Relaxed structures from a DFT study of Se on Pt's site at the coherent twin boundary on (111) in Pt (Fm-3m)

They can include metastable forms and reference structures, such as a clean host or a free molecule. Learned potentials proposed many of the starting structures, and made any amorphous part.

A guest at one site (Pt191Se), relaxed in r2SCAN:
192
Lattice="8.3613 -4.8274 0 0 9.6548 0 0 0 36.4897" pbc="T T T"
Pt 5.579 -3.221 2.238
Pt 1.398 -0.807 2.249
Pt 4.181 -0.805 2.243
Pt 6.968 -0.804 2.243
Pt 0 1.615 2.249
Pt 2.783 1.607 2.238
Pt 5.573 1.609 2.243
Pt 1.393 4.024 2.243
Pt 4.18 4.022 2.243
Pt 6.963 4.02 2.249
Pt 0 6.442 2.238
Pt 2.788 6.436 2.243
Pt 6.967 -4.023 4.519
Pt 2.796 -1.614 4.525
Pt 5.577 -1.61 4.517
Pt 1.394 0.805 4.519
Pt 4.179 0.803 4.517
Pt 6.967 0.807 4.517
Pt 0 3.229 4.525
Pt 2.785 3.218 4.517
Pt 5.565 3.213 4.525
Pt 1.394 5.634 4.517
Pt 4.182 5.63 4.517
Pt 0 8.045 4.519
Pt 4.189 -2.418 6.794
Pt 6.971 -2.412 6.789
Pt 0 0 6.789
Pt 2.787 -0.004 6.789
Pt 5.574 0 6.789
Pt 1.39 2.415 6.789
Pt 4.173 2.409 6.794
Pt 6.965 2.416 6.789
Pt 0 4.837 6.794
Pt 2.787 4.827 6.789
Pt 5.574 4.824 6.789
Pt 1.397 7.243 6.789
Pt 5.574 -3.218 9.089
Pt 1.394 -0.805 9.09
Pt 4.181 -0.804 9.089
Pt 6.968 -0.805 9.089
Pt 0 1.609 9.09
Pt 2.787 1.609 9.089
Pt 5.574 1.609 9.089
Pt 1.394 4.023 9.089
Pt 4.181 4.023 9.089
Pt 6.968 4.023 9.09
Pt 0 6.437 9.089
Pt 2.787 6.437 9.089
Pt 4.179 -2.413 11.39
Pt 6.967 -2.414 11.389
Pt 0 0 11.39
Pt 2.787 0.001 11.389
Pt 5.574 0 11.389
Pt 1.395 2.413 11.389
Pt 4.182 2.415 11.39
Pt 6.969 2.413 11.389
Pt 0 4.826 11.39
Pt 2.787 4.827 11.389
Pt 5.574 4.828 11.389
Pt 1.393 7.241 11.389
Pt 6.968 -4.023 13.66
Pt 2.787 -1.609 13.659
Pt 5.574 -1.609 13.659
Pt 1.394 0.805 13.66
Pt 4.181 0.805 13.659
Pt 6.968 0.804 13.659
Pt 0 3.218 13.659
Pt 2.787 3.218 13.659
Pt 5.575 3.219 13.659
Pt 1.394 5.632 13.659
Pt 4.18 5.632 13.659
Pt 0 8.046 13.66
Pt 5.574 -3.218 15.933
Pt 1.394 -0.805 15.933
Pt 4.181 -0.804 15.933
Pt 6.968 -0.805 15.933
Pt 0 1.609 15.933
Pt 2.787 1.609 15.933
Pt 5.574 1.609 15.933
Pt 1.394 4.023 15.933
Pt 4.181 4.023 15.933
Pt 6.968 4.023 15.933
Pt 0 6.437 15.933
Pt 2.787 6.436 15.933
Pt 4.181 -2.414 18.208
Pt 6.968 -2.414 18.208
Pt 0 0 18.208
Pt 2.787 0 18.208
Pt 5.574 0 18.208
Pt 1.394 2.414 18.208
Pt 4.181 2.414 18.208
Pt 6.968 2.414 18.208
Pt 0 4.827 18.208
Pt 2.787 4.827 18.208
Pt 5.574 4.827 18.208
Pt 1.394 7.241 18.208
Pt 6.968 -4.023 20.483
Pt 2.787 -1.609 20.483
Pt 5.574 -1.609 20.483
Pt 1.394 0.805 20.483
Pt 4.181 0.804 20.483
Pt 6.968 0.805 20.483
Pt 0 3.218 20.483
Pt 2.787 3.218 20.483
Pt 5.574 3.218 20.483
Pt 1.394 5.632 20.483
Pt 4.181 5.632 20.483
Pt 0 8.046 20.483
Pt 5.575 -3.219 22.756
Pt 1.394 -0.805 22.756
Pt 4.181 -0.805 22.756
Pt 6.968 -0.804 22.756
Pt 0 1.609 22.756
Pt 2.787 1.609 22.756
Pt 5.574 1.609 22.756
Pt 1.394 4.023 22.756
Pt 4.18 4.023 22.756
Pt 6.968 4.023 22.756
Pt 0 6.437 22.756
Pt 2.787 6.436 22.756
Pt 4.182 -2.415 25.025
Pt 6.969 -2.413 25.026
Pt 0 0 25.025
Pt 2.787 -0.001 25.026
Pt 5.574 0 25.026
Pt 1.393 2.414 25.026
Pt 4.179 2.413 25.025
Pt 6.967 2.414 25.026
Pt 0 4.829 25.025
Pt 2.787 4.827 25.026
Pt 5.574 4.826 25.026
Pt 1.395 7.242 25.026
Pt 6.968 -4.023 27.325
Pt 2.787 -1.609 27.326
Pt 5.574 -1.609 27.326
Pt 1.394 0.805 27.325
Pt 4.181 0.804 27.326
Pt 6.968 0.805 27.326
Pt 0 3.218 27.326
Pt 2.787 3.218 27.326
Pt 5.574 3.218 27.326
Pt 1.394 5.632 27.326
Pt 4.181 5.632 27.326
Pt 0 8.046 27.325
Pt 4.173 -2.409 29.622
Pt 6.965 -2.416 29.627
Pt 0 0 29.626
Pt 2.787 0.004 29.627
Pt 5.574 0 29.627
Pt 1.397 2.412 29.627
Pt 4.189 2.418 29.622
Pt 6.971 2.412 29.627
Pt 0 4.818 29.622
Pt 2.787 4.827 29.627
Pt 5.574 4.831 29.627
Pt 1.39 7.239 29.627
Pt 5.565 -3.213 31.89
Pt 1.394 -0.805 31.897
Pt 4.179 -0.803 31.899
Pt 6.967 -0.807 31.899
Pt 0 1.61 31.897
Pt 2.796 1.614 31.89
Pt 5.577 1.61 31.899
Pt 1.394 4.02 31.899
Pt 4.182 4.025 31.899
Pt 6.967 4.023 31.897
Pt 0 6.426 31.89
Pt 2.785 6.437 31.899
Pt 6.963 -4.02 34.166
Pt 2.783 -1.607 34.177
Pt 5.573 -1.609 34.173
Pt 1.398 0.807 34.166
Pt 4.181 0.805 34.173
Pt 6.968 0.804 34.173
Pt 0 3.213 34.177
Pt 2.788 3.219 34.173
Pt 5.579 3.221 34.177
Pt 1.393 5.631 34.173
Pt 4.18 5.633 34.173
Pt 0 8.04 34.166
Pt 4.181 -2.414 36.453
Pt 6.963 -2.406 36.453
Se 0 0 36.453
Pt 2.796 0 36.453
Pt 5.574 0 36.453
Pt 1.398 2.421 36.453
Pt 4.181 2.414 36.453
Pt 6.963 2.406 36.453
Pt 0 4.827 36.453
Pt 2.787 4.827 36.453
Pt 5.565 4.827 36.453
Pt 1.398 7.233 36.453

A guest at one site (Pt191Se), relaxed in r2SCAN:
192
Lattice="8.3613 -4.8274 0 0 9.6548 0 0 0 36.4897" pbc="T T T"
Pt 8.359 -3.213 2.235
Pt 1.395 -0.8 2.232
Pt 4.175 -0.802 2.228
Pt 6.957 -0.797 2.224
Pt 2.783 1.613 2.235
Pt 5.57 1.614 2.228
Pt 8.359 1.614 2.229
Pt 1.388 4.024 2.235
Pt 4.178 4.02 2.232
Pt 6.973 4.03 2.224
Pt 2.784 6.43 2.224
Pt 5.57 6.438 2.229
Pt 6.966 -4.016 4.507
Pt 5.564 -1.608 4.502
Pt 8.34 -1.596 4.493
Pt 1.391 0.815 4.515
Pt 4.176 0.808 4.506
Pt 6.962 0.814 4.502
Pt 2.777 3.217 4.515
Pt 5.585 3.226 4.488
Pt 1.388 5.631 4.507
Pt 4.176 5.622 4.503
Pt 2.787 8.034 4.488
Pt 0.007 8.056 4.503
Pt 6.967 -2.408 6.775
Pt 0.007 0.018 6.782
Pt 2.778 0.01 6.775
Pt 5.563 0.007 6.775
Pt 8.357 -0.001 6.775
Pt 1.393 2.415 6.8
Pt 4.168 2.418 6.775
Pt 6.968 2.425 6.765
Pt 2.776 4.814 6.782
Pt 5.571 4.829 6.772
Pt 1.391 7.244 6.772
Pt 4.172 7.237 6.765
Pt 5.574 -3.183 9.08
Pt 4.169 -0.849 9.067
Pt 6.981 -0.812 9.08
Pt 0.015 1.617 9.074
Pt 5.607 1.643 9.067
Pt 8.332 1.593 9.08
Pt 1.395 4.007 9.074
Pt 4.19 4.078 9.067
Pt 6.973 4.052 9.077
Pt 2.765 6.419 9.077
Pt 1.351 8.816 9.067
Se 3.121 1.417 9.378
Pt 6.967 -2.414 11.389
Pt 0.005 0.014 11.376
Pt 2.785 -0.022 11.417
Pt 5.591 -0.009 11.398
Pt 1.369 2.429 11.381
Pt 4.199 2.428 11.417
Pt 6.984 2.424 11.394
Pt 0.001 4.829 11.389
Pt 2.778 4.817 11.376
Pt 5.577 4.831 11.386
Pt 1.393 7.238 11.386
Pt 4.18 7.224 11.394
Pt 5.571 -1.613 13.669
Pt 8.346 -1.6 13.679
Pt 1.388 0.814 13.669
Pt 4.185 0.803 13.687
Pt 6.97 0.811 13.669
Pt 2.777 3.22 13.669
Pt 5.582 3.219 13.669
Pt 1.394 5.635 13.662
Pt 4.177 5.623 13.663
Pt 6.966 5.631 13.662
Pt 2.791 8.04 13.669
Pt 0.007 8.055 13.663
Pt 8.359 -3.213 15.942
Pt 1.401 -0.806 15.939
Pt 4.176 -0.81 15.945
Pt 6.956 -0.797 15.949
Pt 2.785 1.611 15.947
Pt 5.578 1.617 15.945
Pt 1.389 4.023 15.942
Pt 4.187 4.019 15.939
Pt 6.982 4.031 15.947
Pt 0.002 6.439 15.939
Pt 2.788 6.421 15.947
Pt 5.574 6.435 15.939
Pt 6.969 -2.413 18.216
Pt 0.007 0.003 18.22
Pt 2.788 -0.001 18.218
Pt 5.573 0.001 18.217
Pt 1.395 2.414 18.218
Pt 4.183 2.414 18.218
Pt 6.971 2.416 18.216
Pt 0.001 4.828 18.216
Pt 2.789 4.821 18.22
Pt 5.578 4.828 18.214
Pt 1.396 7.239 18.214
Pt 4.181 7.239 18.216
Pt 6.969 -4.022 20.491
Pt 2.788 -1.61 20.49
Pt 5.575 -1.609 20.49
Pt 1.395 0.804 20.492
Pt 4.184 0.803 20.491
Pt 6.969 0.805 20.49
Pt 0.002 3.218 20.491
Pt 2.789 3.219 20.492
Pt 5.576 3.219 20.49
Pt 1.394 5.632 20.491
Pt 4.183 5.632 20.49
Pt 0.001 8.045 20.49
Pt 5.575 -3.218 22.763
Pt 1.395 -0.804 22.764
Pt 4.181 -0.804 22.763
Pt 6.968 -0.804 22.763
Pt 0.001 1.61 22.764
Pt 2.788 1.61 22.762
Pt 5.575 1.609 22.763
Pt 1.394 4.023 22.764
Pt 4.182 4.023 22.764
Pt 6.969 4.023 22.763
Pt 0.001 6.437 22.763
Pt 2.788 6.437 22.763
Pt 4.181 -2.412 25.032
Pt 6.968 -2.413 25.032
Pt 0 0.001 25.032
Pt 2.787 0.001 25.032
Pt 5.574 0.001 25.032
Pt 1.394 2.415 25.033
Pt 4.18 2.415 25.032
Pt 6.967 2.414 25.032
Pt 0.001 4.828 25.032
Pt 2.787 4.829 25.032
Pt 5.574 4.828 25.032
Pt 1.393 7.242 25.032
Pt 6.967 -4.021 27.331
Pt 2.787 -1.608 27.332
Pt 5.573 -1.608 27.331
Pt 1.393 0.806 27.332
Pt 4.18 0.806 27.331
Pt 6.967 0.806 27.331
Pt -0.001 3.22 27.332
Pt 2.786 3.22 27.332
Pt 5.574 3.22 27.332
Pt 1.393 5.633 27.331
Pt 4.18 5.633 27.331
Pt 0 8.047 27.331
Pt 8.359 -4.826 29.631
Pt 4.179 -2.412 29.63
Pt 6.967 -2.412 29.631
Pt 2.785 0.002 29.631
Pt 5.573 0.002 29.63
Pt 8.36 0.002 29.631
Pt 1.392 2.416 29.632
Pt 4.179 2.416 29.631
Pt 6.966 2.415 29.63
Pt 2.785 4.83 29.631
Pt 5.572 4.829 29.63
Pt 1.392 7.243 29.63
Pt 5.572 -3.216 31.897
Pt 8.36 -3.216 31.901
Pt 1.391 -0.801 31.9
Pt 4.179 -0.801 31.9
Pt 6.966 -0.803 31.899
Pt 2.785 1.611 31.902
Pt 5.571 1.611 31.9
Pt 8.359 1.611 31.897
Pt 1.392 4.025 31.901
Pt 4.177 4.025 31.9
Pt 6.965 4.025 31.899
Pt 2.785 6.439 31.899
Pt 6.964 -4.02 34.171
Pt 2.784 -1.606 34.171
Pt 5.572 -1.607 34.17
Pt 8.359 -1.607 34.173
Pt 1.39 0.806 34.176
Pt 4.179 0.806 34.175
Pt 6.965 0.807 34.17
Pt 2.784 3.222 34.176
Pt 5.571 3.221 34.171
Pt 8.358 3.221 34.17
Pt 1.39 5.635 34.171
Pt 4.177 5.635 34.17
Pt 8.358 -4.825 36.448
Pt 4.178 -2.41 36.443
Pt 6.966 -2.413 36.445
Pt 2.784 0.003 36.446
Pt 5.572 0.002 36.446
Pt 8.36 0.003 36.445
Pt 1.39 2.416 36.449
Pt 4.177 2.416 36.446
Pt 6.964 2.415 36.443
Pt 2.784 4.83 36.448
Pt 5.57 4.83 36.444
Pt 1.39 7.245 36.444

A guest at one site (Pt191Se), relaxed in r2SCAN:
192
Lattice="8.3613 -4.8274 0 0 9.6548 0 0 0 36.4897" pbc="T T T"
Pt 8.346 -3.219 2.234
Pt 4.163 -0.801 2.228
Pt 6.95 -0.806 2.227
Pt 2.789 1.615 2.218
Pt 5.572 1.614 2.23
Pt 8.353 1.589 2.214
Pt 1.384 4.013 2.228
Pt 4.179 4.026 2.23
Pt 6.964 4.025 2.241
Pt 2.773 6.429 2.227
Pt 5.548 6.447 2.214
Pt 1.381 8.844 2.234
Pt 5.561 -1.609 4.497
Pt 8.343 -1.615 4.502
Pt 1.374 0.798 4.491
Pt 4.175 0.811 4.493
Pt 6.962 0.815 4.506
Pt 2.786 3.218 4.493
Pt 5.587 3.231 4.513
Pt 8.353 3.223 4.512
Pt 1.383 5.628 4.497
Pt 4.182 5.629 4.506
Pt 6.963 5.63 4.512
Pt 2.769 8.04 4.502
Pt 6.944 -2.405 6.765
Pt 2.83 0 6.779
Pt 5.564 0.008 6.77
Pt 8.351 0.012 6.772
Pt 4.204 2.432 6.772
Pt 6.975 2.434 6.776
Pt 1.411 2.459 6.779
Pt 2.785 4.822 6.77
Pt 5.591 4.831 6.776
Pt 1.385 7.223 6.765
Pt 4.182 7.234 6.772
Se 0.355 0.21 7.066
Pt 8.34 -3.197 9.128
Pt 4.2 -0.819 9.091
Pt 6.968 -0.794 9.078
Pt 2.791 1.617 9.109
Pt 5.555 1.596 9.083
Pt 8.341 1.629 9.073
Pt 4.155 4.02 9.083
Pt 6.9 3.989 9.099
Pt 1.386 4.054 9.091
Pt 2.792 6.439 9.078
Pt 5.577 6.417 9.073
Pt 1.397 8.829 9.128
Pt 8.359 -4.824 11.415
Pt 4.177 -2.407 11.388
Pt 6.962 -2.407 11.394
Pt 2.793 0.009 11.406
Pt 5.576 0.005 11.393
Pt 1.4 2.421 11.406
Pt 4.19 2.424 11.401
Pt 6.974 2.414 11.398
Pt 0 4.828 11.388
Pt 2.788 4.834 11.393
Pt 5.574 4.84 11.398
Pt 1.392 7.241 11.394
Pt 6.967 -4.013 13.672
Pt 2.784 -1.604 13.667
Pt 5.567 -1.6 13.667
Pt 8.36 -1.607 13.667
Pt 1.399 0.812 13.678
Pt 4.187 0.814 13.673
Pt 6.971 0.806 13.664
Pt 2.794 3.226 13.673
Pt 5.582 3.227 13.667
Pt 1.393 5.629 13.667
Pt 4.179 5.641 13.664
Pt 0.004 8.048 13.672
Pt 5.572 -3.211 15.939
Pt 8.36 -3.214 15.944
Pt 1.393 -0.8 15.944
Pt 4.177 -0.798 15.943
Pt 6.965 -0.8 15.937
Pt 2.789 1.615 15.946
Pt 5.577 1.616 15.941
Pt 1.393 4.023 15.943
Pt 4.183 4.029 15.941
Pt 6.969 4.029 15.941
Pt 0.001 6.438 15.938
Pt 2.786 6.44 15.937
Pt 8.36 -4.823 18.217
Pt 4.178 -2.41 18.213
Pt 6.965 -2.409 18.214
Pt 2.786 0.003 18.217
Pt 5.573 0.004 18.214
Pt 8.359 0.004 18.213
Pt 1.392 2.418 18.217
Pt 4.18 2.418 18.217
Pt 6.967 2.418 18.213
Pt 2.786 4.831 18.214
Pt 5.573 4.832 18.213
Pt 1.393 7.244 18.214
Pt 6.965 -4.019 20.488
Pt 2.784 -1.606 20.489
Pt 5.571 -1.606 20.487
Pt 8.358 -1.606 20.489
Pt 1.392 0.808 20.49
Pt 4.178 0.808 20.49
Pt 6.965 0.808 20.487
Pt 2.785 3.222 20.49
Pt 5.573 3.222 20.488
Pt 8.359 3.221 20.488
Pt 1.391 5.635 20.487
Pt 4.178 5.635 20.487
Pt 5.572 -3.215 22.759
Pt 8.358 -3.215 22.762
Pt 1.391 -0.802 22.762
Pt 4.178 -0.801 22.76
Pt 6.965 -0.802 22.76
Pt 2.784 1.612 22.762
Pt 5.572 1.613 22.761
Pt 8.358 1.613 22.759
Pt 1.391 4.026 22.76
Pt 4.178 4.026 22.761
Pt 6.965 4.026 22.761
Pt 2.784 6.439 22.76
Pt 8.358 -4.825 25.031
Pt 4.177 -2.411 25.029
Pt 6.964 -2.411 25.03
Pt 2.784 0.003 25.031
Pt 5.57 0.003 25.029
Pt 8.357 0.003 25.029
Pt 1.39 2.417 25.031
Pt 4.177 2.416 25.03
Pt 6.964 2.417 25.03
Pt 2.784 4.83 25.029
Pt 5.571 4.83 25.03
Pt 1.39 7.244 25.03
Pt 6.963 -4.02 27.33
Pt 2.782 -1.607 27.329
Pt 5.57 -1.607 27.327
Pt 8.357 -1.607 27.329
Pt 1.39 0.807 27.331
Pt 4.176 0.807 27.328
Pt 6.963 0.807 27.327
Pt 2.783 3.221 27.328
Pt 5.57 3.221 27.329
Pt 8.357 3.22 27.33
Pt 1.389 5.634 27.327
Pt 4.176 5.634 27.327
Pt 4.177 -2.412 29.626
Pt 6.964 -2.412 29.628
Pt 2.782 0.001 29.629
Pt 5.569 0.002 29.625
Pt 8.356 0.003 29.626
Pt 1.388 2.416 29.629
Pt 4.174 2.415 29.627
Pt 6.963 2.416 29.628
Pt 2.782 4.829 29.625
Pt 5.57 4.829 29.629
Pt 8.356 4.829 29.631
Pt 1.389 7.244 29.628
Pt 8.356 -3.215 31.901
Pt 4.175 -0.804 31.895
Pt 6.962 -0.803 31.894
Pt 2.781 1.611 31.897
Pt 5.568 1.61 31.895
Pt 8.356 1.611 31.896
Pt 1.388 4.025 31.895
Pt 4.175 4.024 31.895
Pt 6.962 4.024 31.901
Pt 2.782 6.438 31.894
Pt 5.569 6.438 31.896
Pt 1.39 8.851 31.901
Pt 5.569 -1.609 34.166
Pt 8.355 -1.607 34.171
Pt 1.386 0.805 34.171
Pt 4.173 0.804 34.167
Pt 6.96 0.807 34.166
Pt 2.779 3.219 34.167
Pt 5.567 3.219 34.17
Pt 8.354 3.22 34.171
Pt 1.387 5.635 34.166
Pt 4.175 5.631 34.166
Pt 6.961 5.632 34.171
Pt 2.782 8.046 34.171
Pt 6.958 -2.416 36.443
Pt 2.777 0.003 36.444
Pt 5.564 0 36.441
Pt 8.352 -0.009 36.436
Pt 1.387 2.41 36.444
Pt 4.179 2.418 36.436
Pt 6.961 2.414 36.446
Pt 2.778 4.826 36.441
Pt 5.567 4.829 36.446
Pt 1.382 7.241 36.443
Pt 4.164 7.245 36.436
Pt 8.352 4.827 36.45

A guest at one site (Pt191Se), relaxed in r2SCAN:
192
Lattice="8.3613 -4.8274 0 0 9.6548 0 0 0 36.4897" pbc="T T T"
Pt 5.587 -3.205 2.221
Pt 1.405 -0.791 2.221
Pt 4.178 -0.785 2.229
Pt 6.978 -0.795 2.225
Pt 0.016 1.616 2.22
Pt 2.783 1.609 2.243
Pt 5.578 1.62 2.229
Pt 1.408 4.014 2.229
Pt 4.191 4.024 2.228
Pt 6.988 4.036 2.233
Pt 0.016 6.444 2.222
Pt 2.799 6.444 2.225
Pt 6.971 -3.998 4.5
Pt 2.804 -1.616 4.489
Pt 5.574 -1.591 4.497
Pt 4.186 0.818 4.49
Pt 6.981 0.823 4.502
Pt 0 3.24 4.489
Pt 2.8 3.22 4.49
Pt 5.584 3.226 4.507
Pt 1.407 5.627 4.497
Pt 4.202 5.637 4.502
Pt 0.022 8.04 4.5
Se 1.212 0.713 4.941
Pt 4.186 -2.417 6.781
Pt 6.953 -2.398 6.788
Pt 2.804 -0.023 6.788
Pt 5.573 0.006 6.774
Pt 8.359 0.011 6.781
Pt 1.38 2.446 6.791
Pt 4.167 2.408 6.771
Pt 6.951 2.398 6.789
Pt 2.789 4.828 6.774
Pt 5.55 4.824 6.79
Pt 1.398 7.226 6.787
Pt 8.292 4.79 6.879
Pt 8.349 -3.215 9.116
Pt 4.186 -0.82 9.091
Pt 6.962 -0.803 9.091
Pt 2.767 1.6 9.091
Pt 5.549 1.596 9.092
Pt 8.347 1.615 9.096
Pt 1.38 4.04 9.092
Pt 4.154 4.011 9.092
Pt 6.924 4.001 9.115
Pt 2.783 6.435 9.091
Pt 5.569 6.425 9.096
Pt 1.388 8.842 9.116
Pt 6.954 -2.415 11.4
Pt 2.781 -0.002 11.394
Pt 5.565 -0.002 11.398
Pt 8.349 -0.005 11.399
Pt 1.386 2.414 11.395
Pt 4.172 2.412 11.395
Pt 6.958 2.405 11.405
Pt 2.778 4.825 11.398
Pt 5.559 4.828 11.405
Pt 8.347 4.822 11.403
Pt 1.383 7.235 11.4
Pt 4.168 7.237 11.399
Pt 5.565 -1.612 13.667
Pt 8.353 -1.613 13.666
Pt 1.385 0.803 13.665
Pt 4.172 0.803 13.664
Pt 6.959 0.8 13.673
Pt 2.778 3.216 13.664
Pt 5.564 3.216 13.669
Pt 8.352 3.216 13.671
Pt 1.383 5.63 13.667
Pt 4.169 5.631 13.673
Pt 6.958 5.629 13.671
Pt 2.777 8.045 13.666
Pt 8.354 -3.22 15.939
Pt 4.173 -0.806 15.937
Pt 6.96 -0.807 15.94
Pt 2.78 1.608 15.937
Pt 5.566 1.607 15.94
Pt 8.353 1.607 15.941
Pt 1.386 4.021 15.937
Pt 4.172 4.022 15.94
Pt 6.959 4.021 15.941
Pt 2.778 6.436 15.94
Pt 5.565 6.435 15.941
Pt 1.386 8.85 15.939
Pt 6.961 -2.415 18.213
Pt 2.78 0 18.212
Pt 5.567 -0.001 18.213
Pt 8.355 -0.001 18.213
Pt 1.387 2.413 18.212
Pt 4.173 2.413 18.212
Pt 6.961 2.413 18.214
Pt 2.78 4.827 18.213
Pt 5.567 4.827 18.214
Pt 8.355 4.827 18.213
Pt 1.386 7.241 18.213
Pt 4.174 7.241 18.213
Pt 5.569 -1.609 20.487
Pt 8.356 -1.609 20.486
Pt 1.388 0.805 20.487
Pt 4.175 0.804 20.486
Pt 6.962 0.804 20.487
Pt 2.781 3.218 20.486
Pt 5.568 3.218 20.487
Pt 8.356 3.218 20.487
Pt 1.388 5.632 20.487
Pt 4.175 5.632 20.487
Pt 6.962 5.632 20.487
Pt 2.782 8.046 20.486
Pt 8.357 -3.217 22.759
Pt 4.177 -0.804 22.759
Pt 6.964 -0.804 22.758
Pt 2.783 1.61 22.759
Pt 5.57 1.61 22.758
Pt 8.357 1.61 22.759
Pt 1.39 4.024 22.759
Pt 4.176 4.024 22.758
Pt 6.964 4.024 22.76
Pt 2.783 6.438 22.758
Pt 5.57 6.437 22.759
Pt 1.39 8.851 22.759
Pt 8.359 -4.826 25.029
Pt 4.178 -2.412 25.027
Pt 6.966 -2.412 25.027
Pt 2.785 0.002 25.028
Pt 5.572 0.002 25.027
Pt 8.359 0.002 25.027
Pt 1.391 2.416 25.028
Pt 4.178 2.415 25.028
Pt 6.965 2.416 25.027
Pt 2.785 4.829 25.027
Pt 5.572 4.829 25.027
Pt 1.391 7.244 25.028
Pt 6.968 -4.02 27.328
Pt 2.787 -1.606 27.327
Pt 5.574 -1.606 27.325
Pt 1.393 0.808 27.329
Pt 4.18 0.807 27.327
Pt 6.967 0.808 27.323
Pt 0 3.221 27.327
Pt 2.786 3.221 27.327
Pt 5.574 3.221 27.326
Pt 1.393 5.635 27.325
Pt 4.18 5.635 27.324
Pt 0 8.049 27.328
Pt 4.183 -2.41 29.623
Pt 6.97 -2.41 29.625
Pt 0 0.003 29.63
Pt 2.79 0.003 29.629
Pt 5.576 0.003 29.623
Pt 1.395 2.419 29.629
Pt 4.181 2.417 29.626
Pt 6.968 2.417 29.624
Pt 0.002 4.832 29.623
Pt 2.789 4.831 29.623
Pt 5.575 4.831 29.624
Pt 1.395 7.245 29.625
Pt 5.578 -3.215 31.891
Pt 1.397 -0.8 31.896
Pt 4.185 -0.801 31.896
Pt 6.972 -0.8 31.891
Pt 0.003 1.613 31.896
Pt 2.79 1.613 31.897
Pt 5.576 1.612 31.893
Pt 1.397 4.028 31.896
Pt 4.182 4.027 31.893
Pt 6.969 4.026 31.897
Pt 0.002 6.442 31.892
Pt 2.791 6.442 31.891
Pt 6.973 -4.016 34.167
Pt 2.789 -1.603 34.167
Pt 5.572 -1.6 34.159
Pt 1.398 0.809 34.174
Pt 4.183 0.812 34.169
Pt 6.973 0.809 34.165
Pt 0.004 3.22 34.167
Pt 2.793 3.221 34.169
Pt 5.585 3.227 34.162
Pt 1.399 5.629 34.159
Pt 4.185 5.637 34.165
Pt 0.006 8.051 34.167
Pt 4.18 -2.403 36.441
Pt 6.957 -2.398 36.424
Pt 0.006 0.006 36.447
Pt 5.579 0.012 36.443
Pt 4.203 2.429 36.43
Pt 6.981 2.419 36.444
Pt 0.007 4.825 36.441
Pt 2.798 4.829 36.443
Pt 5.584 4.839 36.444
Pt 1.4 7.228 36.424
Pt 2.792 0.01 36.45
Pt 1.403 2.416 36.45
